Relaxed structures from a DFT study of an O vacancy near the interface of HfO2/SiO2 on Si(001)

They can include metastable forms and reference structures, such as a clean host or a free molecule. Learned potentials proposed many of the starting structures, and made any amorphous part.

A periodic cell (H8Hf66O259Si244), relaxed in HSE06:
577
Lattice="10.8885 10.8885 0 -10.8885 10.8885 0 1.0762 -0.3654 37.9438" pbc="T T T"
O 2.879 13.605 0.144
O -2.539 8.1 0.209
O -8.008 13.608 0.156
O -2.542 18.989 0.208
Si -1.403 9.259 0.264
Si -6.835 14.736 0.288
Si 4.052 14.733 0.276
Si -1.402 20.145 0.26
Si 1.622 1.722 0.428
Si 2.034 7.053 0.369
Si -6.759 9.378 0.418
Si 4.137 9.385 0.428
Si 1.617 12.612 0.415
Si 2.026 17.933 0.361
Si -3.663 6.967 0.498
Si -3.663 17.855 0.5
Si -1.684 3.566 0.619
Si -3.358 12.683 0.579
Si 7.527 12.676 0.577
Si -1.684 14.46 0.618
Si 0.275 8.148 1.544
Si 0.273 19.034 1.542
Si -8.028 10.936 1.619
Si 2.857 10.94 1.618
Si 3.053 5.461 1.716
Si -5.226 8.193 1.744
Si -2.378 10.902 1.712
Si 8.512 10.899 1.712
Si -5.189 13.671 1.662
Si 5.697 13.671 1.656
Si 3.052 16.346 1.707
Si -2.549 5.381 1.798
Si 5.665 8.192 1.753
Si -2.549 16.272 1.804
Si 0.131 2.761 1.859
Si 0.131 13.65 1.853
Si -1.069 6.791 2.99
Si -9.328 9.53 2.994
Si 1.56 9.532 2.996
Si -3.824 9.569 3.043
Si -6.585 12.264 2.977
Si 4.301 12.266 2.974
Si -1.069 17.681 2.995
Si 1.592 4.158 3.069
Si -6.517 6.797 3.116
Si 4.372 6.797 3.127
Si 7.068 9.569 3.05
Si 1.592 15.044 3.063
Si -1.074 1.288 3.189
Si -3.934 4.106 3.154
Si -1.074 12.177 3.188
Si -3.934 14.995 3.16
Si -2.506 2.709 4.43
Si 0.247 5.492 4.437
Si -7.94 8.19 4.377
Si -2.448 8.165 4.363
Si 2.945 8.192 4.383
Si -5.221 10.917 4.379
Si 5.665 10.92 4.381
Si -7.924 13.628 4.376
Si -2.505 13.595 4.433
Si 2.963 13.629 4.373
Si 0.25 16.377 4.436
Si -2.445 19.053 4.372
Si -5.212 5.471 4.528
Si -10.594 10.836 4.49
Si 0.291 10.837 4.491
Si -5.211 16.356 4.538
Si -1.12 4.093 5.765
Si 4.289 4.08 5.804
Si -3.795 6.838 5.794
Si 1.603 6.847 5.777
Si -6.563 9.543 5.751
Si -1.116 9.497 5.789
Si 4.322 9.546 5.756
Si -9.244 12.259 5.784
Si -3.869 12.25 5.776
Si 1.643 12.261 5.781
Si 7.019 12.256 5.775
Si -1.118 14.978 5.766
Si 4.29 14.973 5.794
Si -3.792 17.723 5.804
Si 1.61 17.735 5.771
Si -1.109 20.387 5.793
Si 0.254 2.733 7.124
Si 2.948 5.476 7.132
Si -5.183 8.197 7.13
Si 5.701 8.197 7.132
Si -2.484 10.888 7.108
Si 8.408 10.894 7.105
Si -5.21 13.615 7.139
Si 0.254 13.618 7.127
Si 5.681 13.63 7.132
Si 2.955 16.367 7.127
Si -2.456 5.455 7.155
Si 0.245 8.163 7.162
Si -7.89 10.906 7.153
Si 2.991 10.912 7.155
Si -2.452 16.335 7.161
Si 0.257 19.049 7.159
Si -1.129 1.371 8.47
Si -3.844 4.094 8.494
Si 1.6 4.118 8.486
Si -6.545 6.814 8.482
Si -1.106 6.812 8.531
Si 4.335 6.815 8.485
Si -9.261 9.529 8.494
Si -3.816 9.55 8.498
Si 1.611 9.535 8.494
Si 7.075 9.555 8.489
Si -1.127 12.248 8.47
Si -6.531 12.263 8.524
Si 4.358 12.28 8.509
Si -3.842 14.963 8.494
Si 1.604 15.011 8.477
Si -1.09 17.695 8.526
Si 0.222 -0.014 9.81
Si 2.992 2.784 9.831
Si 5.692 5.444 9.846
Si 0.214 10.873 9.831
Si 5.748 10.934 9.849
Si 3.004 13.692 9.822
Si -2.489 2.728 9.853
Si 0.251 5.449 9.88
Si -5.186 5.466 9.861
Si -7.878 8.179 9.859
Si -2.474 8.187 9.879
Si 2.996 8.192 9.854
Si 8.422 8.182 9.856
Si -5.145 10.91 9.873
Si -2.49 13.59 9.856
Si 0.262 16.333 9.883
Si 1.601 1.381 11.07
Si 1.614 12.287 11.052
Si -1.155 4.103 11.207
Si -3.845 6.835 11.231
Si 1.626 6.827 11.21
Si 7.048 6.814 11.185
Si -6.468 9.522 11.207
Si 9.766 9.543 11.238
Si 4.411 9.559 11.17
Si -1.151 14.973 11.191
Si 1.644 17.708 11.219
Si 4.362 4.103 11.257
Si -1.133 9.539 11.275
Si -3.806 12.236 11.294
Si 7.076 12.269 11.277
Si 4.364 15.017 11.259
Si 0.215 2.66 12.438
Si -7.877 10.958 12.38
Si 3.038 11.016 12.373
Si 0.239 13.554 12.429
Si -2.486 5.502 12.595
Si 3.007 5.517 12.584
Si 0.278 8.18 12.59
Si 5.753 8.197 12.573
Si -5.164 13.615 12.645
Si 5.735 13.663 12.644
Si -2.511 16.347 12.559
Si 3.031 16.418 12.621
Si 0.265 19.06 12.562
Si -5.128 8.192 12.675
Si -2.505 10.838 12.723
Si 8.401 10.866 12.659
Si 1.592 4.034 13.706
Si -9.179 9.6 13.729
Si 1.75 9.632 13.7
Si 1.59 14.944 13.715
Si -1.075 1.337 13.934
Si -6.551 12.171 13.893
Si -1.032 12.211 13.915
Si 4.338 12.258 13.91
Si -1.118 17.702 13.908
Si -3.83 4.17 14.026
Si -1.081 6.827 13.983
Si 4.322 6.944 13.97
Si -3.837 15.008 14.018
Si -6.566 6.933 14.08
Si 7.087 9.486 14.084
Si -3.792 9.464 14.234
Si 2.686 2.476 15.026
Si 0.592 0.179 15.138
Si 0.106 5.15 15.081
Si 3.438 8.844 15.106
Si 5.221 10.456 15.144
Si 0.65 11.081 15.136
Si 2.682 13.439 15.095
Si 0.084 16.075 15.055
Si -2.155 2.985 15.194
Si -7.575 8.782 15.222
Si -5.742 10.399 15.24
Si -2.111 13.848 15.167
Si 5.879 5.792 15.267
Si -4.958 5.801 15.377
Si 8.275 7.849 15.427
O 1.608 1.377 15.572
Si -2.515 7.825 15.618
O 1.635 12.294 15.605
O -1.006 14.972 15.648
O -1.008 4.068 15.671
O 7.092 6.776 15.733
O -3.732 6.769 15.86
H 0.898 5.763 16.166
H 0.854 16.702 16.151
O 3.163 3.241 16.374
O 3.082 14.247 16.45
O 0.438 10.216 16.516
O -2.654 13.069 16.501
O 8.088 13.158 16.515
O 0.336 21.135 16.535
O 2.784 8.821 16.626
H 5.479 10.832 16.562
H -5.506 10.867 16.636
O 5.07 5.487 16.653
O 2.507 19.541 16.678
O 5.181 16.314 16.774
O -1.964 19.011 16.916
O -1.817 8.003 17.124
Si 1.488 9.365 17.435
Si 1.293 20.247 17.517
O -4.338 14.586 17.702
Si 2.656 3.317 17.905
O 0.705 8.052 17.929
O 1.131 3.888 17.988
Si 5.325 4.698 18.03
O -0.713 5.807 18.046
Si 7.859 13.621 18.049
Si -3.016 13.69 17.95
Si 2.624 14.326 17.999
O -0.852 16.837 17.978
O 6.557 14.574 18.092
O 1.107 14.944 18.126
Si -0.744 7.412 18.231
Si 5.361 15.645 18.227
Si -1.112 18.424 18.175
O 0.331 19.149 18.208
O -1.607 3.382 18.508
O -1.638 14.396 18.465
O 3.879 4.17 18.569
O -8.194 12.747 18.567
O 2.651 12.839 18.609
Si -0.376 15.432 18.645
Si -0.292 4.357 18.654
O -8.935 10.25 18.688
O 2.004 10.268 18.676
O 3.873 15.14 18.686
O 7.388 12.377 18.949
O -3.561 12.59 18.975
O 5.924 5.601 19.23
O -4.968 5.782 19.36
Si -8.871 11.642 19.511
Si 2.074 11.65 19.517
O -1.921 18.672 19.586
O -0.966 7.741 19.826
O -4.328 10.206 19.844
O 0.505 1.249 19.861
O 0.567 12.09 19.934
O 6.557 10.065 19.962
O -0.02 4.494 20.221
O -1.849 11.211 20.244
Si 7.447 11.416 20.238
Si -3.443 11.531 20.173
O -0.235 15.665 20.225
O 9.048 11.163 20.427
Si -4.619 16.122 20.766
Si -4.394 5.553 20.864
O -8.03 11.484 20.865
O 2.953 11.476 20.853
Si -0.568 1.045 21.034
Si -0.611 11.891 20.984
O -2.937 4.916 21.083
O -3.197 15.437 21.087
Si -1.827 18.901 21.192
Hf 5.786 8.81 21.255
Hf -5.048 9.152 21.326
O 5.093 4.291 21.375
O -4.299 7.111 21.444
Si -0.563 7.22 21.354
O 6.23 6.698 21.469
O 3.854 8.241 21.491
O 2.916 5.801 21.58
O 6.964 12.044 21.636
O -3.89 12.085 21.614
O 5.415 15.428 21.579
O -0.677 19.84 21.645
O 3.167 16.726 21.658
Hf -1.101 4.524 21.843
O 1.148 7.785 21.812
O -0.907 13.281 21.837
Hf -1.285 15.358 21.799
O -0.908 2.42 21.893
O -6.763 8.289 21.95
O 7.692 8.563 21.988
O -1.708 17.468 22.018
Si 3.706 4.492 22.135
Si 2.718 7.3 22.149
O 2.997 14.09 22.147
O 1.491 18.677 22.111
O 2.806 3.17 22.2
Si 3.932 15.399 22.192
O -0.207 10.971 22.264
O 10.946 11.172 22.32
Si 2.942 18.155 22.374
O -1.215 8.276 22.456
O 5.18 10.257 22.567
O -5.967 10.594 22.594
O -3.697 9.385 22.693
Hf -7.739 11.941 22.754
Hf 3.127 11.916 22.752
O 0.316 15.679 23.098
Hf 0.579 20.155 23.133
O 0.469 4.884 23.163
O 2.362 9.948 23.243
Hf 7.47 6.665 23.278
Hf 0.413 9.28 23.32
O -8.456 10.019 23.329
Hf -3.39 7.426 23.357
Hf -4.351 11.637 23.508
Hf 6.523 11.691 23.546
O 1.469 12.735 23.465
O 4.874 12.828 23.598
O 1.528 1.828 23.716
O -5.995 12.896 23.667
O 3.723 4.774 23.779
O 3.023 7.409 23.802
O 3.835 15.609 23.833
O -4.476 15.905 23.8
Hf -0.505 1.576 23.921
O -1.861 4.646 23.931
O -4.166 5.461 23.862
Hf -0.537 12.463 23.874
O -2.534 12.88 23.949
O -2.098 15.745 23.905
O 5.665 7.593 23.962
O 8.313 12.851 23.975
O 3.244 18.17 24.046
Hf 4.241 9.21 24.123
Hf 1.828 14.736 24.08
Hf 1.823 3.81 24.193
O -5.137 7.785 24.241
Hf -6.633 9.302 24.176
O 0.479 7.783 24.702
O -0.298 10.647 24.748
O 10.557 10.642 24.728
Hf -0.533 16.913 24.692
O -2.271 18.324 24.744
O 0.48 18.711 24.651
Hf -0.543 5.935 24.834
O -2.187 7.42 24.925
O 6.129 10.106 24.866
Hf 7.502 14.58 24.909
Hf 4.998 5.895 24.982
O -4.867 10.208 24.963
O 3.615 11.197 25.005
Hf -3.458 14.478 24.977
Hf 5.082 16.869 24.979
O -7.296 11.241 25.117
O 0.091 13.917 25.183
O 0.089 3.082 25.274
O 1.319 16.35 25.395
O 1.308 5.461 25.546
O -4.296 12.544 25.544
O 6.531 12.51 25.546
Hf -6.366 13.047 25.715
Hf 4.536 13.096 25.699
O 5.573 14.91 25.714
O 2.668 13.864 25.769
O 2.714 3.012 25.905
O -5.354 14.899 25.909
Hf 2.056 7.308 26.021
O 3.606 8.755 26.012
Hf 2.086 18.198 25.977
O -7.291 8.792 26.064
O 6.636 6.278 26.31
O 3.683 6.052 26.463
O -4.263 6.304 26.454
O -2.336 9.782 26.536
O 8.547 9.758 26.499
O 3.714 16.931 26.479
O -1.152 16.899 26.57
O -1.164 5.966 26.708
Hf 6.754 10.637 26.719
Hf 8.242 7.585 26.759
Hf 10.462 10.438 26.773
Hf -0.44 10.462 26.843
Hf -4.147 10.668 26.784
O 1.393 0.785 26.891
O -2.97 3.748 26.852
Hf -2.651 7.584 26.907
O 1.183 9.128 26.877
Hf 2.952 10.474 26.9
O 1.407 11.677 26.855
O -2.95 14.645 26.879
O 1.204 20.016 26.877
Hf -7.941 10.481 26.953
O -0.995 12.383 27.039
O 9.88 12.353 27.03
Hf 0.894 13.62 27.098
Hf 0.892 2.723 27.16
O 4.635 11.731 27.31
O -6.191 11.735 27.364
O -4.41 8.824 27.611
O 6.449 8.809 27.55
Hf -4.415 15.801 27.876
Hf 6.491 15.802 27.917
O 1.86 17.767 28.038
O -0.975 18.819 28.011
O 1.906 6.92 28.076
O -0.981 7.923 28.107
O -0.557 3.893 28.232
O -3.649 12.037 28.209
O 7.212 11.999 28.174
O -0.526 14.824 28.166
O 2.195 3.793 28.327
Hf 8.806 13.379 28.344
O 4.908 14.486 28.304
O 2.239 14.642 28.256
Hf -2.052 13.418 28.382
O -6.01 14.551 28.445
Hf 3.314 16.368 28.437
Hf 3.335 5.472 28.477
O -2.908 17.061 28.522
O -2.909 6.146 28.639
Hf -0.97 16.766 28.722
Hf -0.972 5.827 28.824
O 5.174 6.391 28.821
O -5.739 6.361 28.877
O -8.175 9.704 28.9
O 2.717 9.725 28.856
O -0.324 10.339 28.884
O 10.558 10.33 28.865
Hf 0.786 8.506 28.991
Hf 0.771 19.411 28.966
Hf 5.56 12.739 29.181
Hf -5.324 12.766 29.211
O 0.893 1.869 29.382
Hf -5.172 8.312 29.417
Hf 5.733 8.328 29.381
O 0.869 12.771 29.355
O 7.255 14.35 29.401
O -3.623 14.377 29.407
O 5.358 10.481 29.64
O -5.526 10.472 29.675
O -7.194 12.392 29.893
O 3.687 12.396 29.873
O 0.182 6.919 30.14
O 0.13 17.831 30.1
Hf 2.329 2.973 30.207
O 9.216 12.758 30.244
Hf 2.316 13.861 30.174
O -1.659 12.773 30.268
O 2.841 15.971 30.332
O 2.886 5.11 30.367
O -3.555 8.215 30.392
O 7.339 8.216 30.378
Hf -7.321 10.365 30.541
Hf 3.561 10.365 30.51
Hf -0.032 11.393 30.593
Hf 10.847 11.377 30.575
O -1.364 4.644 30.789
O -1.373 15.528 30.75
O -6.52 8.477 30.913
O 4.371 8.482 30.879
O 0.87 9.364 30.884
O 0.85 20.25 30.879
O -5.06 13.382 31.244
O 5.823 13.375 31.221
Hf -2.99 14.135 31.401
Hf 7.898 14.119 31.386
O 1.917 0.841 31.616
O 1.914 11.737 31.599
O 1.053 3.701 31.672
O 1.04 14.565 31.658
Si 7.687 8.415 31.94
Si -0.318 4.493 32.003
Si -3.194 8.412 31.951
O 3.493 14.281 32.038
Si -0.328 15.376 31.962
O 3.495 3.39 32.062
O -3.832 4.915 32.093
O -3.831 15.817 32.101
Hf 0.245 18.749 32.134
O -1.729 7.854 32.187
Hf 0.26 7.863 32.151
O -1.744 18.74 32.195
O 2.385 7.215 32.261
O -3.435 9.956 32.334
O 7.444 9.96 32.322
O -1.03 11.007 32.288
O 9.852 11.005 32.282
O 2.379 18.094 32.251
Hf 2.493 16.071 32.439
Hf 2.509 5.193 32.46
Si -6.081 13.481 32.518
Si 4.805 13.484 32.497
O 0.336 5.814 32.642
O -3.1 12.603 32.639
O 7.785 12.603 32.636
O 0.334 16.695 32.597
O -7.703 9.837 32.712
O 3.186 9.842 32.688
O -4.387 7.589 32.776
O 6.484 7.598 32.763
O 4.718 5.957 32.949
Si -2.499 11.146 32.938
Si 8.385 11.145 32.932
O -6.665 12.004 32.88
O 4.222 12.008 32.865
Hf -6.854 7.947 32.968
Hf 4.045 7.962 32.955
Si -8.174 11.359 33.004
Si 2.716 11.364 32.986
O 4.724 16.842 32.951
O -1.107 3.576 33.11
Si -4.516 5.937 33.105
Si 6.365 5.948 33.107
O -1.124 14.477 33.086
O 5.411 14.183 33.838
O 0.285 8.715 33.939
O -5.474 14.185 33.855
O 0.282 19.588 33.929
O 1.909 0.778 34.33
O 1.907 11.671 34.311
O 2.442 5.217 34.42
O 2.423 16.097 34.402
O -3.701 5.833 34.516
O -3.718 16.741 34.522
O -2.639 10.961 34.559
O 8.244 10.958 34.553
Si -0.909 14.324 34.744
Si -0.901 3.427 34.766
O 3.414 7.634 34.812
O 3.393 18.509 34.819
O 0.622 2.875 35.118
O 0.613 13.767 35.096
O 3.482 2.522 35.348
O -1.263 4.898 35.315
O -1.628 7.45 35.255
O -2.098 13.392 35.269
O 3.477 13.414 35.334
O 8.795 13.383 35.283
O -1.273 15.794 35.293
O -1.641 18.347 35.255
Si 2.449 6.468 35.439
Si -0.137 8.131 35.372
Si -5.783 13.673 35.387
Si 5.102 13.673 35.371
Si 2.428 17.339 35.434
Si -0.144 19.015 35.365
Si 1.955 1.94 35.469
Si -2.409 6.052 35.489
O -4.691 12.456 35.532
O 6.195 12.458 35.522
Si 1.949 12.834 35.452
Si -2.417 16.947 35.487
Si -3.08 12.133 35.576
Si 7.805 12.127 35.575
O 0.942 6.986 35.73
O 0.921 17.856 35.726
O -0.08 9.212 36.612
O -5.451 14.68 36.626
O 5.433 14.679 36.613
O -0.077 20.095 36.606
O 1.884 1.242 36.928
O 2.883 5.912 36.903
O 1.878 12.138 36.913
O 2.866 16.786 36.899
O -3.029 6.001 36.987
O -3.026 16.885 36.989
O -2.735 11.682 37.077
O 8.142 11.672 37.077
H -0.128 3.628 37.235
H -5.038 9.585 37.151
H 5.863 9.59 37.163
H -0.135 14.523 37.231
O -6.764 7.88 37.886
O 4.132 7.888 37.895
